Relaxed structures from a DFT study of Ag at the Σ11 (332)[1-10] symmetric tilt grain boundary in fcc Cu

They can include metastable forms and reference structures, such as a clean host or a free molecule. Learned potentials proposed many of the starting structures, and made any amorphous part.

A periodic cell (AgCu247), relaxed in r2SCAN with the first 40 atoms held:
248
Lattice="10.1135 0 0 5.0567 11.8591 0 0 0 24.1077" pbc="T T T"
Cu 1.264 0.145 0.593
Cu 3.793 0.145 0.593
Cu 6.321 0.145 0.593
Cu 8.849 0.145 0.593
Cu 2.528 2.314 0.646
Cu 5.057 2.314 0.646
Cu 7.585 2.314 0.646
Cu 10.113 2.314 0.646
Cu 3.793 4.415 1.07
Cu 6.321 4.415 1.07
Cu 8.849 4.415 1.07
Cu 11.377 4.415 1.07
Cu 5.057 6.715 1.414
Cu 7.585 6.715 1.414
Cu 10.113 6.715 1.414
Cu 12.641 6.715 1.414
Cu 6.321 8.959 1.498
Cu 8.849 8.959 1.498
Cu 11.377 8.959 1.498
Cu 13.906 8.959 1.498
Cu 3.793 3.03 22.609
Cu 6.321 3.03 22.609
Cu 8.849 3.03 22.609
Cu 11.377 3.03 22.609
Cu 2.528 0.786 22.694
Cu 5.057 0.786 22.694
Cu 7.585 0.786 22.694
Cu 10.113 0.786 22.694
Cu 6.321 10.344 23.037
Cu 8.849 10.344 23.037
Cu 11.377 10.344 23.037
Cu 13.906 10.344 23.037
Cu 3.793 6.074 23.515
Cu 6.321 6.074 23.515
Cu 8.849 6.074 23.515
Cu 11.377 6.074 23.515
Cu 5.057 8.244 23.462
Cu 7.585 8.244 23.462
Cu 10.113 8.244 23.462
Cu 12.641 8.244 23.462
Cu 5.057 10.942 2.357
Cu 7.586 10.943 2.359
Cu 10.113 10.943 2.361
Cu 12.641 10.943 2.359
Cu 1.265 1.3 2.695
Cu 3.793 1.299 2.697
Cu 6.32 1.299 2.697
Cu 8.849 1.3 2.695
Cu 2.528 3.441 2.98
Cu 5.056 3.44 2.982
Cu 7.584 3.44 2.981
Cu 10.113 3.441 2.98
Cu 3.792 5.64 3.291
Cu 6.32 5.64 3.291
Cu 8.849 5.641 3.292
Cu 11.377 5.641 3.292
Cu 5.057 7.87 3.575
Cu 7.586 7.871 3.576
Cu 10.113 7.873 3.576
Cu 12.641 7.871 3.575
Cu 6.32 9.921 4.172
Cu 8.848 9.925 4.178
Cu 11.376 9.925 4.179
Cu 13.904 9.921 4.172
Cu 2.527 0.214 4.611
Cu 5.055 0.214 4.615
Cu 7.583 0.214 4.611
Cu 10.112 0.211 4.603
Cu 1.263 2.394 4.912
Cu 3.791 2.394 4.917
Cu 6.318 2.394 4.917
Cu 8.847 2.394 4.912
Cu 2.528 4.575 5.202
Cu 5.056 4.575 5.204
Cu 7.584 4.575 5.202
Cu 10.113 4.575 5.202
Cu 3.792 6.765 5.51
Cu 6.321 6.765 5.51
Cu 8.85 6.766 5.511
Cu 11.377 6.766 5.511
Cu 5.056 8.875 6.008
Cu 7.586 8.877 6.013
Cu 10.113 8.881 6.017
Cu 12.64 8.877 6.013
Cu 6.32 10.977 6.518
Cu 8.848 10.986 6.534
Cu 11.377 10.986 6.534
Cu 13.905 10.977 6.518
Cu 2.529 1.321 6.837
Cu 5.057 1.321 6.843
Cu 7.585 1.321 6.837
Cu 10.114 1.313 6.821
Cu 3.795 3.506 7.129
Cu 6.322 3.506 7.129
Cu 8.85 3.504 7.124
Cu 11.381 3.504 7.124
Cu 2.533 5.681 7.427
Cu 5.059 5.68 7.431
Cu 7.584 5.682 7.427
Cu 10.115 5.68 7.428
Cu 3.794 7.831 7.843
Cu 6.321 7.832 7.843
Cu 8.852 7.831 7.85
Cu 11.377 7.831 7.849
Cu 5.056 9.868 8.468
Cu 7.586 9.87 8.472
Cu 10.113 9.878 8.479
Cu 12.639 9.87 8.472
Cu 1.266 0.232 8.725
Cu 8.847 0.232 8.724
Cu 3.792 0.255 8.755
Cu 6.321 0.255 8.755
Cu 10.115 2.441 9.025
Cu 2.534 2.47 9.058
Cu 5.059 2.467 9.062
Cu 7.584 2.469 9.058
Cu 8.836 4.62 9.343
Cu 11.392 4.62 9.344
Cu 3.797 4.609 9.357
Cu 6.317 4.609 9.357
Cu 5.055 6.83 9.671
Cu 7.576 6.831 9.665
Cu 10.112 6.821 9.671
Cu 12.648 6.831 9.666
Cu 3.79 8.794 10.575
Cu 6.318 8.794 10.575
Cu 8.848 8.788 10.579
Cu 11.373 8.788 10.579
Cu 5.055 11.03 10.63
Cu 7.59 11.027 10.635
Cu 10.112 11.041 10.639
Cu 12.633 11.027 10.635
Cu 1.314 1.409 10.906
Cu 8.808 1.408 10.905
Cu 3.811 1.49 10.968
Cu 6.311 1.49 10.967
Cu 2.584 3.591 11.431
Cu 5.057 3.6 11.426
Cu 7.53 3.591 11.431
Ag 10.114 3.542 11.482
Cu 3.797 5.787 11.457
Cu 6.313 5.787 11.457
Cu 8.823 5.832 11.462
Cu 11.402 5.832 11.463
Cu 6.314 11.696 12.64
Cu 8.843 11.705 12.638
Cu 11.378 11.705 12.638
Cu 13.908 11.696 12.64
Cu 5.055 9.534 12.707
Cu 7.582 9.54 12.71
Cu 10.112 9.546 12.71
Cu 12.641 9.54 12.71
Cu 3.788 7.441 13.13
Cu 6.32 7.441 13.13
Cu 8.846 7.458 13.149
Cu 11.375 7.459 13.149
Cu 2.528 5.159 13.477
Cu 5.055 5.154 13.474
Cu 7.582 5.159 13.477
Cu 10.111 5.219 13.515
Cu 3.796 2.919 13.599
Cu 6.316 2.919 13.599
Cu 1.286 2.95 13.727
Cu 8.827 2.951 13.727
Cu 2.527 0.905 14.409
Cu 5.055 0.91 14.406
Cu 7.583 0.905 14.409
Cu 10.112 0.912 14.407
Cu 6.317 10.561 14.756
Cu 8.847 10.559 14.754
Cu 11.376 10.559 14.754
Cu 13.906 10.561 14.756
Cu 5.055 8.42 15.045
Cu 7.578 8.423 15.052
Cu 10.112 8.422 15.057
Cu 12.645 8.423 15.052
Cu 3.795 6.228 15.364
Cu 6.314 6.228 15.364
Cu 8.837 6.235 15.381
Cu 11.385 6.235 15.381
Cu 2.539 4.019 15.677
Cu 5.056 4.005 15.655
Cu 7.573 4.019 15.678
Cu 10.113 4.029 15.691
Cu 1.264 1.942 16.233
Cu 3.792 1.938 16.227
Cu 6.32 1.938 16.228
Cu 8.848 1.942 16.233
Cu 5.057 11.649 16.668
Cu 7.585 11.646 16.668
Cu 10.113 11.646 16.666
Cu 12.642 11.646 16.669
Cu 6.32 9.468 16.98
Cu 8.849 9.466 16.98
Cu 11.379 9.466 16.98
Cu 13.908 9.468 16.98
Cu 5.055 7.288 17.277
Cu 7.58 7.287 17.282
Cu 10.112 7.286 17.285
Cu 12.645 7.287 17.282
Cu 3.795 5.098 17.597
Cu 6.318 5.098 17.597
Cu 8.846 5.099 17.607
Cu 11.38 5.099 17.607
Cu 2.529 2.975 18.083
Cu 5.056 2.975 18.078
Cu 7.583 2.975 18.083
Cu 10.113 2.976 18.087
Cu 1.263 0.867 18.587
Cu 3.791 0.866 18.585
Cu 6.319 0.866 18.585
Cu 8.847 0.867 18.587
Cu 5.056 10.535 18.898
Cu 7.584 10.533 18.898
Cu 10.113 10.533 18.897
Cu 12.641 10.534 18.898
Cu 3.791 8.353 19.197
Cu 6.318 8.353 19.197
Cu 8.846 8.351 19.197
Cu 11.376 8.351 19.197
Cu 5.055 6.173 19.509
Cu 7.582 6.172 19.511
Cu 10.111 6.171 19.514
Cu 12.641 6.172 19.511
Cu 3.792 4.012 19.925
Cu 6.319 4.012 19.925
Cu 8.847 4.011 19.93
Cu 11.377 4.011 19.93
Cu 2.528 1.958 20.531
Cu 5.056 1.958 20.53
Cu 7.583 1.958 20.531
Cu 10.112 1.958 20.532
Cu 6.322 11.588 20.811
Cu 8.85 11.588 20.81
Cu 11.378 11.588 20.81
Cu 13.906 11.588 20.811
Cu 5.056 9.389 21.124
Cu 7.585 9.389 21.124
Cu 10.113 9.389 21.124
Cu 12.641 9.389 21.124
Cu 3.793 7.246 21.419
Cu 6.321 7.246 21.419
Cu 8.849 7.245 21.419
Cu 11.378 7.245 21.419
Cu 2.529 5.018 21.749
Cu 5.056 5.019 21.748
Cu 7.584 5.019 21.749
Cu 10.113 5.018 21.75

A periodic cell (AgCu247), relaxed in r2SCAN with the first 40 atoms held:
248
Lattice="10.1135 0 0 5.0567 11.8591 0 0 0 24.1077" pbc="T T T"
Cu 1.264 0.145 0.593
Cu 3.793 0.145 0.593
Cu 6.321 0.145 0.593
Cu 8.849 0.145 0.593
Cu 2.528 2.314 0.646
Cu 5.057 2.314 0.646
Cu 7.585 2.314 0.646
Cu 10.113 2.314 0.646
Cu 3.793 4.415 1.07
Cu 6.321 4.415 1.07
Cu 8.849 4.415 1.07
Cu 11.377 4.415 1.07
Cu 5.057 6.715 1.414
Cu 7.585 6.715 1.414
Cu 10.113 6.715 1.414
Cu 12.641 6.715 1.414
Cu 6.321 8.959 1.498
Cu 8.849 8.959 1.498
Cu 11.377 8.959 1.498
Cu 13.906 8.959 1.498
Cu 3.793 3.03 22.609
Cu 6.321 3.03 22.609
Cu 8.849 3.03 22.609
Cu 11.377 3.03 22.609
Cu 2.528 0.786 22.694
Cu 5.057 0.786 22.694
Cu 7.585 0.786 22.694
Cu 10.113 0.786 22.694
Cu 6.321 10.344 23.037
Cu 8.849 10.344 23.037
Cu 11.377 10.344 23.037
Cu 13.906 10.344 23.037
Cu 3.793 6.074 23.515
Cu 6.321 6.074 23.515
Cu 8.849 6.074 23.515
Cu 11.377 6.074 23.515
Cu 5.057 8.244 23.462
Cu 7.585 8.244 23.462
Cu 10.113 8.244 23.462
Cu 12.641 8.244 23.462
Cu 5.056 10.945 2.359
Cu 7.586 10.945 2.359
Cu 10.114 10.945 2.364
Cu 12.642 10.945 2.364
Cu 1.264 1.3 2.697
Cu 3.794 1.3 2.698
Cu 6.321 1.297 2.703
Cu 8.847 1.3 2.699
Cu 2.528 3.443 2.981
Cu 5.057 3.443 2.979
Cu 7.583 3.442 2.979
Cu 10.113 3.443 2.981
Cu 3.791 5.643 3.29
Cu 6.321 5.644 3.288
Cu 8.85 5.643 3.29
Cu 11.377 5.645 3.293
Cu 5.054 7.878 3.57
Cu 7.588 7.877 3.57
Cu 10.114 7.883 3.573
Cu 12.641 7.883 3.573
Cu 6.32 9.925 4.169
Cu 8.848 9.935 4.183
Cu 11.376 9.936 4.184
Cu 13.905 9.935 4.183
Cu 2.529 0.219 4.612
Cu 5.054 0.218 4.629
Cu 7.583 0.218 4.629
Cu 10.109 0.219 4.613
Cu 1.262 2.402 4.915
Cu 3.798 2.405 4.912
Cu 6.319 2.401 4.919
Cu 8.84 2.405 4.912
Cu 2.527 4.58 5.205
Cu 5.057 4.583 5.2
Cu 7.584 4.583 5.2
Cu 10.114 4.58 5.205
Cu 3.789 6.773 5.502
Cu 6.321 6.774 5.499
Cu 8.854 6.773 5.502
Cu 11.378 6.778 5.507
Cu 5.051 8.883 6.009
Cu 7.589 8.883 6.009
Cu 10.114 8.896 6.015
Cu 12.64 8.896 6.016
Cu 6.32 10.966 6.495
Cu 8.844 10.992 6.561
Cu 11.377 10.992 6.559
Cu 13.909 10.992 6.562
Cu 2.558 1.355 6.816
Cu 10.083 1.355 6.816
Cu 5.065 1.335 6.85
Cu 7.577 1.335 6.85
Cu 3.801 3.523 7.132
Cu 6.323 3.52 7.13
Cu 8.844 3.524 7.131
Cu 11.379 3.51 7.139
Cu 2.527 5.69 7.425
Cu 5.059 5.696 7.42
Cu 7.586 5.696 7.42
Cu 10.117 5.69 7.425
Cu 3.783 7.831 7.829
Cu 6.321 7.835 7.825
Cu 8.859 7.831 7.829
Cu 11.378 7.843 7.838
Cu 5.032 9.826 8.515
Cu 7.608 9.827 8.514
Cu 10.117 9.872 8.511
Cu 12.636 9.872 8.511
Ag 1.263 0.273 8.797
Cu 3.853 0.271 8.781
Cu 6.32 0.271 8.778
Cu 8.787 0.27 8.782
Cu 2.554 2.535 9.092
Cu 5.064 2.492 9.074
Cu 7.581 2.492 9.074
Cu 10.092 2.535 9.091
Cu 6.321 4.642 9.348
Cu 3.804 4.654 9.352
Cu 8.839 4.654 9.352
Cu 11.378 4.651 9.357
Cu 5.058 6.867 9.661
Cu 7.581 6.867 9.661
Cu 10.113 6.859 9.665
Cu 12.639 6.859 9.665
Cu 3.781 8.784 10.637
Cu 6.318 8.8 10.631
Cu 8.854 8.785 10.637
Cu 11.374 8.802 10.619
Cu 5.012 11.012 10.706
Cu 7.625 11.012 10.706
Cu 10.123 11.058 10.671
Cu 12.628 11.058 10.671
Cu 3.793 1.529 10.997
Cu 6.325 1.529 10.995
Cu 8.858 1.529 10.997
Cu 1.269 1.594 11.09
Cu 5.059 3.643 11.397
Cu 7.584 3.643 11.397
Cu 2.54 3.671 11.407
Cu 10.103 3.67 11.408
Cu 6.319 5.823 11.447
Cu 3.797 5.838 11.452
Cu 8.841 5.837 11.452
Cu 11.376 5.838 11.456
Cu 10.112 9.568 12.739
Cu 12.638 9.568 12.739
Cu 6.318 11.714 12.659
Cu 8.855 11.739 12.671
Cu 11.374 11.741 12.668
Cu 13.894 11.74 12.671
Cu 5.052 9.555 12.756
Cu 7.585 9.555 12.756
Cu 3.785 7.46 13.144
Cu 6.317 7.451 13.14
Cu 8.849 7.46 13.144
Cu 11.374 7.467 13.141
Cu 1.263 2.922 13.537
Cu 3.791 2.913 13.536
Cu 6.32 2.911 13.532
Cu 8.849 2.913 13.536
Cu 2.526 5.169 13.461
Cu 5.054 5.159 13.457
Cu 7.583 5.159 13.457
Cu 10.11 5.169 13.461
Cu 2.523 0.937 14.424
Cu 5.055 0.941 14.435
Cu 7.582 0.941 14.435
Cu 10.115 0.937 14.424
Cu 6.318 10.573 14.776
Cu 8.847 10.575 14.775
Cu 11.375 10.576 14.772
Cu 13.903 10.575 14.775
Cu 5.055 8.42 15.06
Cu 7.582 8.42 15.06
Cu 10.111 8.425 15.058
Cu 12.64 8.425 15.058
Cu 3.791 6.216 15.355
Cu 6.318 6.213 15.353
Cu 8.845 6.216 15.355
Cu 11.375 6.22 15.354
Cu 2.527 3.986 15.622
Cu 5.056 3.982 15.621
Cu 7.584 3.982 15.621
Cu 10.113 3.986 15.622
Cu 1.263 1.939 16.249
Cu 3.789 1.938 16.251
Cu 6.32 1.939 16.256
Cu 8.851 1.938 16.251
Cu 5.056 11.648 16.681
Cu 7.584 11.648 16.681
Cu 10.113 11.647 16.683
Cu 12.641 11.647 16.684
Cu 6.321 9.462 16.988
Cu 8.849 9.462 16.987
Cu 11.378 9.463 16.986
Cu 13.907 9.462 16.988
Cu 5.056 7.273 17.273
Cu 7.583 7.273 17.272
Cu 10.111 7.275 17.271
Cu 12.641 7.275 17.271
Cu 3.792 5.079 17.572
Cu 6.321 5.078 17.571
Cu 8.849 5.079 17.572
Cu 11.377 5.08 17.571
Cu 2.527 2.974 18.087
Cu 5.054 2.973 18.088
Cu 7.585 2.973 18.088
Cu 10.113 2.974 18.087
Cu 1.262 0.864 18.598
Cu 3.79 0.864 18.599
Cu 6.319 0.864 18.6
Cu 8.848 0.864 18.599
Cu 5.056 10.528 18.905
Cu 7.584 10.527 18.905
Cu 10.113 10.527 18.905
Cu 12.641 10.527 18.905
Cu 3.79 8.341 19.194
Cu 6.318 8.341 19.194
Cu 8.847 8.341 19.194
Cu 11.375 8.341 19.193
Cu 5.055 6.159 19.495
Cu 7.583 6.159 19.495
Cu 10.111 6.159 19.495
Cu 12.64 6.159 19.495
Cu 3.791 4.01 19.926
Cu 6.32 4.01 19.925
Cu 8.848 4.01 19.925
Cu 11.376 4.01 19.925
Cu 2.527 1.959 20.536
Cu 5.055 1.958 20.536
Cu 7.584 1.958 20.536
Cu 10.112 1.958 20.536
Cu 6.321 11.583 20.815
Cu 8.85 11.583 20.815
Cu 11.378 11.583 20.815
Cu 13.906 11.583 20.815
Cu 5.056 9.38 21.125
Cu 7.585 9.38 21.125
Cu 10.113 9.38 21.125
Cu 12.641 9.38 21.125
Cu 3.792 7.236 21.412
Cu 6.321 7.236 21.412
Cu 8.849 7.236 21.412
Cu 11.378 7.236 21.412
Cu 2.528 5.017 21.747
Cu 5.056 5.017 21.747
Cu 7.585 5.017 21.747
Cu 10.113 5.017 21.747

A periodic cell (AgCu247), relaxed in r2SCAN with the first 40 atoms held:
248
Lattice="10.1135 0 0 5.0567 11.8591 0 0 0 24.1077" pbc="T T T"
Cu 1.264 0.145 0.593
Cu 3.793 0.145 0.593
Cu 6.321 0.145 0.593
Cu 8.849 0.145 0.593
Cu 2.528 2.314 0.646
Cu 5.057 2.314 0.646
Cu 7.585 2.314 0.646
Cu 10.113 2.314 0.646
Cu 3.793 4.415 1.07
Cu 6.321 4.415 1.07
Cu 8.849 4.415 1.07
Cu 11.377 4.415 1.07
Cu 5.057 6.715 1.414
Cu 7.585 6.715 1.414
Cu 10.113 6.715 1.414
Cu 12.641 6.715 1.414
Cu 6.321 8.959 1.498
Cu 8.849 8.959 1.498
Cu 11.377 8.959 1.498
Cu 13.906 8.959 1.498
Cu 3.793 3.03 22.609
Cu 6.321 3.03 22.609
Cu 8.849 3.03 22.609
Cu 11.377 3.03 22.609
Cu 2.528 0.786 22.694
Cu 5.057 0.786 22.694
Cu 7.585 0.786 22.694
Cu 10.113 0.786 22.694
Cu 6.321 10.344 23.037
Cu 8.849 10.344 23.037
Cu 11.377 10.344 23.037
Cu 13.906 10.344 23.037
Cu 3.793 6.074 23.515
Cu 6.321 6.074 23.515
Cu 8.849 6.074 23.515
Cu 11.377 6.074 23.515
Cu 5.057 8.244 23.462
Cu 7.585 8.244 23.462
Cu 10.113 8.244 23.462
Cu 12.641 8.244 23.462
Cu 5.057 10.945 2.362
Cu 7.584 10.945 2.358
Cu 10.113 10.945 2.357
Cu 12.643 10.945 2.359
Cu 1.262 1.301 2.697
Cu 3.791 1.302 2.695
Cu 6.321 1.303 2.695
Cu 8.85 1.301 2.697
Cu 2.527 3.444 2.98
Cu 5.056 3.445 2.982
Cu 7.584 3.444 2.98
Cu 10.112 3.443 2.978
Cu 3.792 5.646 3.293
Cu 6.32 5.646 3.293
Cu 8.848 5.643 3.289
Cu 11.378 5.643 3.289
Cu 5.056 7.88 3.574
Cu 7.584 7.878 3.574
Cu 10.113 7.876 3.571
Cu 12.642 7.878 3.573
Cu 6.32 9.932 4.181
Cu 8.847 9.93 4.171
Cu 11.377 9.93 4.171
Cu 13.904 9.932 4.181
Cu 2.523 0.22 4.61
Cu 5.055 0.221 4.605
Cu 7.586 0.22 4.61
Cu 10.111 0.217 4.621
Cu 1.26 2.401 4.913
Cu 3.79 2.401 4.913
Cu 6.319 2.401 4.913
Cu 8.849 2.401 4.912
Cu 2.529 4.58 5.202
Cu 5.056 4.583 5.206
Cu 7.583 4.58 5.202
Cu 10.112 4.58 5.197
Cu 3.793 6.779 5.51
Cu 6.32 6.779 5.51
Cu 8.847 6.77 5.502
Cu 11.38 6.77 5.502
Cu 5.056 8.894 6.016
Cu 7.585 8.891 6.014
Cu 10.113 8.879 5.996
Cu 12.64 8.891 6.014
Cu 6.321 10.992 6.549
Cu 8.842 10.998 6.515
Cu 11.383 10.998 6.515
Cu 13.904 10.992 6.549
Cu 2.519 1.336 6.83
Cu 5.057 1.331 6.831
Cu 7.594 1.336 6.83
Cu 10.113 1.331 6.842
Cu 3.796 3.51 7.13
Cu 6.32 3.51 7.13
Cu 8.851 3.514 7.125
Cu 11.378 3.514 7.125
Cu 2.535 5.686 7.421
Cu 5.058 5.695 7.429
Cu 7.581 5.686 7.421
Cu 10.114 5.684 7.416
Cu 8.842 7.829 7.832
Cu 11.384 7.829 7.833
Cu 3.794 7.855 7.845
Cu 6.319 7.855 7.845
Cu 10.112 9.859 8.37
Cu 5.055 9.892 8.502
Cu 7.597 9.884 8.507
Cu 12.627 9.883 8.507
Cu 3.759 0.29 8.717
Cu 6.353 0.29 8.717
Cu 1.255 0.275 8.763
Cu 8.856 0.276 8.762
Cu 2.524 2.482 9.062
Cu 5.058 2.465 9.068
Cu 7.591 2.481 9.062
Cu 10.114 2.483 9.063
Cu 8.847 4.624 9.348
Cu 11.378 4.625 9.348
Cu 3.796 4.617 9.351
Cu 6.316 4.617 9.351
Cu 7.569 6.827 9.65
Cu 10.111 6.827 9.641
Cu 12.653 6.827 9.65
Cu 5.054 6.845 9.664
Cu 3.793 8.802 10.596
Cu 6.312 8.802 10.595
Ag 10.111 11.001 10.632
Cu 8.819 8.685 10.682
Cu 11.4 8.684 10.685
Cu 5.054 11.074 10.661
Cu 7.521 11.069 10.662
Cu 12.702 11.069 10.662
Cu 1.261 1.536 10.989
Cu 8.858 1.536 10.989
Cu 3.776 1.551 10.997
Cu 6.343 1.551 10.997
Cu 2.521 3.649 11.397
Cu 5.057 3.639 11.399
Cu 7.592 3.649 11.397
Cu 10.113 3.65 11.395
Cu 8.846 5.833 11.446
Cu 11.376 5.834 11.446
Cu 3.792 5.813 11.45
Cu 6.316 5.813 11.45
Cu 5.054 9.573 12.722
Cu 7.58 9.577 12.733
Cu 12.642 9.577 12.733
Cu 6.307 11.757 12.673
Cu 8.811 11.767 12.697
Cu 11.41 11.767 12.697
Cu 13.914 11.757 12.672
Cu 10.111 9.554 12.811
Cu 3.789 7.465 13.123
Cu 6.317 7.465 13.123
Cu 8.842 7.455 13.145
Cu 11.377 7.455 13.145
Cu 1.262 2.91 13.527
Cu 3.791 2.903 13.527
Cu 6.321 2.903 13.527
Cu 8.85 2.911 13.527
Cu 2.525 5.158 13.456
Cu 5.054 5.156 13.457
Cu 7.583 5.158 13.456
Cu 10.11 5.159 13.454
Cu 5.055 0.941 14.447
Cu 10.111 0.948 14.449
Cu 2.516 0.949 14.455
Cu 7.594 0.949 14.455
Cu 6.317 10.576 14.769
Cu 8.843 10.577 14.787
Cu 11.378 10.577 14.787
Cu 13.905 10.576 14.769
Cu 5.054 8.424 15.044
Cu 7.581 8.424 15.051
Cu 10.111 8.415 15.073
Cu 12.641 8.424 15.051
Cu 3.789 6.217 15.344
Cu 6.318 6.217 15.344
Cu 8.846 6.211 15.352
Cu 11.375 6.211 15.352
Cu 2.529 3.978 15.618
Cu 5.056 3.979 15.617
Cu 7.584 3.978 15.617
Cu 10.113 3.979 15.618
Cu 1.262 1.942 16.273
Cu 3.792 1.939 16.267
Cu 6.32 1.939 16.267
Cu 8.85 1.942 16.272
Cu 5.056 11.644 16.686
Cu 7.582 11.645 16.691
Cu 10.113 11.645 16.692
Cu 12.643 11.645 16.691
Cu 6.32 9.459 16.982
Cu 8.848 9.458 16.992
Cu 11.379 9.458 16.992
Cu 13.907 9.459 16.982
Cu 5.055 7.273 17.263
Cu 7.583 7.271 17.266
Cu 10.112 7.267 17.275
Cu 12.64 7.271 17.266
Cu 3.792 5.078 17.565
Cu 6.321 5.078 17.565
Cu 8.849 5.075 17.57
Cu 11.378 5.075 17.57
Cu 2.528 2.976 18.097
Cu 5.056 2.976 18.095
Cu 7.583 2.976 18.097
Cu 10.112 2.976 18.1
Cu 1.261 0.862 18.605
Cu 3.79 0.862 18.605
Cu 6.319 0.862 18.605
Cu 8.848 0.862 18.605
Cu 5.056 10.524 18.904
Cu 7.583 10.524 18.907
Cu 10.112 10.524 18.909
Cu 12.642 10.524 18.907
Cu 3.79 8.338 19.19
Cu 6.318 8.338 19.19
Cu 8.846 8.337 19.195
Cu 11.375 8.337 19.195
Cu 5.055 6.158 19.49
Cu 7.583 6.157 19.492
Cu 10.112 6.155 19.496
Cu 12.64 6.157 19.492
Cu 3.792 4.012 19.929
Cu 6.319 4.012 19.929
Cu 8.847 4.011 19.932
Cu 11.377 4.011 19.932
Cu 2.527 1.959 20.539
Cu 5.055 1.959 20.539
Cu 7.583 1.958 20.538
Cu 10.112 1.958 20.54
Cu 6.321 11.581 20.817
Cu 8.849 11.581 20.817
Cu 11.378 11.581 20.817
Cu 13.906 11.581 20.817
Cu 5.056 9.378 21.124
Cu 7.584 9.378 21.125
Cu 10.113 9.378 21.127
Cu 12.642 9.378 21.125
Cu 3.793 7.235 21.41
Cu 6.321 7.235 21.41
Cu 8.849 7.234 21.412
Cu 11.378 7.234 21.412
Cu 2.529 5.018 21.749
Cu 5.056 5.018 21.748
Cu 7.584 5.018 21.749
Cu 10.113 5.017 21.75
